Relaxed crystal structures

SrMg6Zn3 (P21/m), relaxed in r2SCAN:
{"group": "P2_1/m", "cell": {"a": 8.298, "b": 4.584, "c": 11.859, "beta": 101.34}, "sites": [["Sr", "2e", 0.0563, 0.25, 0.2394], ["Mg", "2e", 0.1096, 0.25, 0.5682], ["Mg", "2e", 0.3334, 0.25, 0.8602], ["Mg", "2e", 0.3987, 0.25, 0.4657], ["Mg", "2e", 0.5998, 0.25, 0.7225], ["Mg", "2e", 0.659, 0.25, 0.3206], ["Mg", "2e", 0.7297, 0.25, 0.9831], ["Zn", "2e", 0.0658, 0.25, 0.9696], ["Zn", "2e", 0.4272, 0.25, 0.1213], ["Zn", "2e", 0.782, 0.25, 0.5527]]}

Ca6Mg16Zn7 (Fm-3m), relaxed in r2SCAN:
{"group": "Fm-3m", "cell": {"a": 13.812}, "sites": [["Ca", "24e", 0.2017, 0, 0], ["Zn", "4b", 0.5, 0.5, 0.5], ["Zn", "24d", 0, 0.25, 0.25], ["Mg", "32f", 0.3814, 0.3814, 0.3814], ["Mg", "32f", 0.1704, 0.1704, 0.1704]]}

LiScMg7Zn (P4/nmm), relaxed in r2SCAN:
{"group": "P4/nmm", "origin": 2, "cell": {"a": 3.271, "c": 39.512}, "sites": [["Sc", "2c", 0.25, 0.25, 0.0291], ["Zn", "2c", 0.25, 0.25, 0.9265], ["Li", "2c", 0.25, 0.25, 0.1083], ["Mg", "2c", 0.25, 0.25, 0.8461], ["Mg", "2c", 0.25, 0.25, 0.2064], ["Mg", "2c", 0.25, 0.25, 0.7408], ["Mg", "2c", 0.25, 0.25, 0.3123], ["Mg", "2c", 0.25, 0.25, 0.6343], ["Mg", "2c", 0.25, 0.25, 0.4194], ["Mg", "2c", 0.25, 0.25, 0.5269]]}

Sr6Mg16Zn7 (Fm-3m), relaxed in r2SCAN:
{"group": "Fm-3m", "cell": {"a": 14.159}, "sites": [["Sr", "24e", 0.2064, 0, 0], ["Zn", "4b", 0.5, 0.5, 0.5], ["Zn", "24d", 0, 0.25, 0.25], ["Mg", "32f", 0.3802, 0.3802, 0.3802], ["Mg", "32f", 0.1736, 0.1736, 0.1736]]}

Li3Ca3Nd3Mg16Zn4 (R3m), relaxed in r2SCAN:
{"group": "R3m", "cell": {"a": 9.827, "c": 24.584}, "sites": [["Nd", "9b", 0.1289, 0.8711, 0.066], ["Ca", "9b", 0.8693, 0.1307, 0.9295], ["Zn", "3a", 0, 0, 0.4944], ["Zn", "9b", 0.8355, 0.1645, 0.1594], ["Li", "9b", 0.1652, 0.8348, 0.3291], ["Mg", "3a", 0, 0, 0.3789], ["Mg", "3a", 0, 0, 0.6108], ["Mg", "9b", 0.4907, 0.5093, 0.1252], ["Mg", "9b", 0.5105, 0.4895, 0.8673], ["Mg", "3a", 0, 0, 0.168], ["Mg", "3a", 0, 0, 0.8246], ["Mg", "9b", 0.7716, 0.2284, 0.0543], ["Mg", "9b", 0.2268, 0.7732, 0.9366]]}

Li3Ca3Nd3Mg17Zn3 (R3m), relaxed in r2SCAN:
{"group": "R3m", "cell": {"a": 9.93, "c": 24.588}, "sites": [["Nd", "9b", 0.1315, 0.8685, 0.068], ["Ca", "9b", 0.867, 0.133, 0.9326], ["Li", "3a", 0, 0, 0.4979], ["Zn", "9b", 0.8401, 0.1599, 0.1611], ["Mg", "9b", 0.1646, 0.8354, 0.3327], ["Mg", "3a", 0, 0, 0.3813], ["Mg", "3a", 0, 0, 0.6164], ["Mg", "9b", 0.4934, 0.5066, 0.1292], ["Mg", "9b", 0.5064, 0.4936, 0.8686], ["Li", "3a", 0, 0, 0.172], ["Li", "3a", 0, 0, 0.828], ["Mg", "9b", 0.7717, 0.2283, 0.0605], ["Mg", "9b", 0.2264, 0.7736, 0.9356]]}

Li3Ca3Nd3Mg17Zn3 (R3m), no spin, relaxed in r2SCAN:
{"group": "R3m", "cell": {"a": 9.925, "c": 24.581}, "sites": [["Nd", "9b", 0.1318, 0.8682, 0.068], ["Ca", "9b", 0.8673, 0.1327, 0.9379], ["Li", "3a", 0, 0, 0.5016], ["Mg", "9b", 0.8335, 0.1665, 0.164], ["Mg", "9b", 0.1712, 0.8288, 0.3389], ["Mg", "3a", 0, 0, 0.3854], ["Mg", "3a", 0, 0, 0.6248], ["Mg", "9b", 0.4932, 0.5068, 0.1277], ["Mg", "9b", 0.5099, 0.4901, 0.8737], ["Li", "3a", 0, 0, 0.1786], ["Li", "3a", 0, 0, 0.8147], ["Zn", "9b", 0.7698, 0.2302, 0.0594], ["Mg", "9b", 0.2293, 0.7707, 0.9442]]}

Li3Sr3Nd3Mg17Zn3 (R3m), relaxed in r2SCAN:
{"group": "R3m", "cell": {"a": 10.05, "c": 24.887}, "sites": [["Nd", "9b", 0.1333, 0.8667, 0.068], ["Sr", "9b", 0.8659, 0.1341, 0.9362], ["Li", "3a", 0, 0, 0.5016], ["Mg", "9b", 0.8347, 0.1653, 0.1615], ["Mg", "9b", 0.1705, 0.8295, 0.3388], ["Mg", "3a", 0, 0, 0.3848], ["Mg", "3a", 0, 0, 0.6265], ["Mg", "9b", 0.4938, 0.5062, 0.1256], ["Mg", "9b", 0.5077, 0.4923, 0.8714], ["Li", "3a", 0, 0, 0.1777], ["Li", "3a", 0, 0, 0.8117], ["Zn", "9b", 0.7687, 0.2313, 0.0587], ["Mg", "9b", 0.232, 0.768, 0.9434]]}

Li3Ca3Pr3Mg17Zn3 (R3m), relaxed in r2SCAN:
{"group": "R3m", "cell": {"a": 9.931, "c": 24.721}, "sites": [["Pr", "9b", 0.1321, 0.8679, 0.068], ["Ca", "9b", 0.8667, 0.1333, 0.9374], ["Li", "3a", 0, 0, 0.5015], ["Mg", "9b", 0.8328, 0.1672, 0.1642], ["Mg", "9b", 0.1714, 0.8286, 0.3388], ["Mg", "3a", 0, 0, 0.3848], ["Mg", "3a", 0, 0, 0.6252], ["Mg", "9b", 0.4939, 0.5061, 0.1271], ["Mg", "9b", 0.5098, 0.4902, 0.8736], ["Li", "3a", 0, 0, 0.1791], ["Li", "3a", 0, 0, 0.8149], ["Zn", "9b", 0.7691, 0.2309, 0.0595], ["Mg", "9b", 0.2284, 0.7716, 0.9441]]}

Li3Ca3Y3Mg17Zn3 (R3m), no spin, relaxed in r2SCAN:
{"group": "R3m", "cell": {"a": 9.864, "c": 24.359}, "sites": [["Y", "9b", 0.1302, 0.8698, 0.068], ["Ca", "9b", 0.8678, 0.1322, 0.9338], ["Li", "3a", 0, 0, 0.4982], ["Zn", "9b", 0.842, 0.158, 0.1603], ["Mg", "9b", 0.1642, 0.8358, 0.3336], ["Mg", "3a", 0, 0, 0.3825], ["Mg", "3a", 0, 0, 0.6164], ["Mg", "9b", 0.4927, 0.5073, 0.1288], ["Mg", "9b", 0.506, 0.494, 0.868], ["Li", "3a", 0, 0, 0.1708], ["Li", "3a", 0, 0, 0.8279], ["Mg", "9b", 0.7736, 0.2264, 0.0604], ["Mg", "9b", 0.2264, 0.7736, 0.9363]]}

Li3Ca3Y3Mg17Zn3H (R3m), no spin, relaxed in r2SCAN:
{"group": "R3m", "cell": {"a": 9.849, "c": 24.382}, "sites": [["Y", "9b", 0.1263, 0.8737, 0.068], ["Ca", "9b", 0.8674, 0.1326, 0.9316], ["Li", "3a", 0, 0, 0.498], ["Zn", "9b", 0.8373, 0.1627, 0.162], ["Mg", "9b", 0.1642, 0.8358, 0.3327], ["Mg", "3a", 0, 0, 0.3818], ["Mg", "3a", 0, 0, 0.6156], ["Mg", "9b", 0.493, 0.507, 0.1279], ["Mg", "9b", 0.5057, 0.4943, 0.867], ["Li", "3a", 0, 0, 0.1665], ["Li", "3a", 0, 0, 0.8268], ["Mg", "9b", 0.774, 0.226, 0.0598], ["Mg", "9b", 0.2263, 0.7737, 0.9354], ["H", "3a", 0, 0, 0.085]]}

Li3Ca9Nd3Mg34Zn9 (R3m), relaxed in r2SCAN:
{"group": "R3m", "cell": {"a": 9.875, "c": 48.599}, "sites": [["Nd", "9b", 0.869, 0.131, 0.0355], ["Ca", "9b", 0.8656, 0.1344, 0.533], ["Ca", "9b", 0.1325, 0.8675, 0.9666], ["Ca", "9b", 0.1352, 0.8648, 0.4666], ["Li", "3a", 0, 0, 0.2493], ["Li", "3a", 0, 0, 0.7502], ["Li", "3a", 0, 0, 0.0874], ["Zn", "9b", 0.1624, 0.8376, 0.0837], ["Zn", "9b", 0.1664, 0.8336, 0.5809], ["Zn", "9b", 0.8337, 0.1663, 0.1662], ["Mg", "9b", 0.835, 0.165, 0.667], ["Mg", "3a", 0, 0, 0.1901], ["Mg", "3a", 0, 0, 0.6909], ["Mg", "3a", 0, 0, 0.309], ["Mg", "3a", 0, 0, 0.8094], ["Mg", "9b", 0.5079, 0.4921, 0.0655], ["Mg", "9b", 0.5073, 0.4927, 0.5626], ["Mg", "9b", 0.4945, 0.5055, 0.4371], ["Mg", "9b", 0.492, 0.508, 0.9343], ["Mg", "3a", 0, 0, 0.5844], ["Mg", "3a", 0, 0, 0.4162], ["Mg", "3a", 0, 0, 0.9138], ["Mg", "9b", 0.2275, 0.7725, 0.0315], ["Mg", "9b", 0.228, 0.772, 0.5276], ["Mg", "9b", 0.7736, 0.2264, 0.9683], ["Mg", "9b", 0.7723, 0.2277, 0.4717]]}
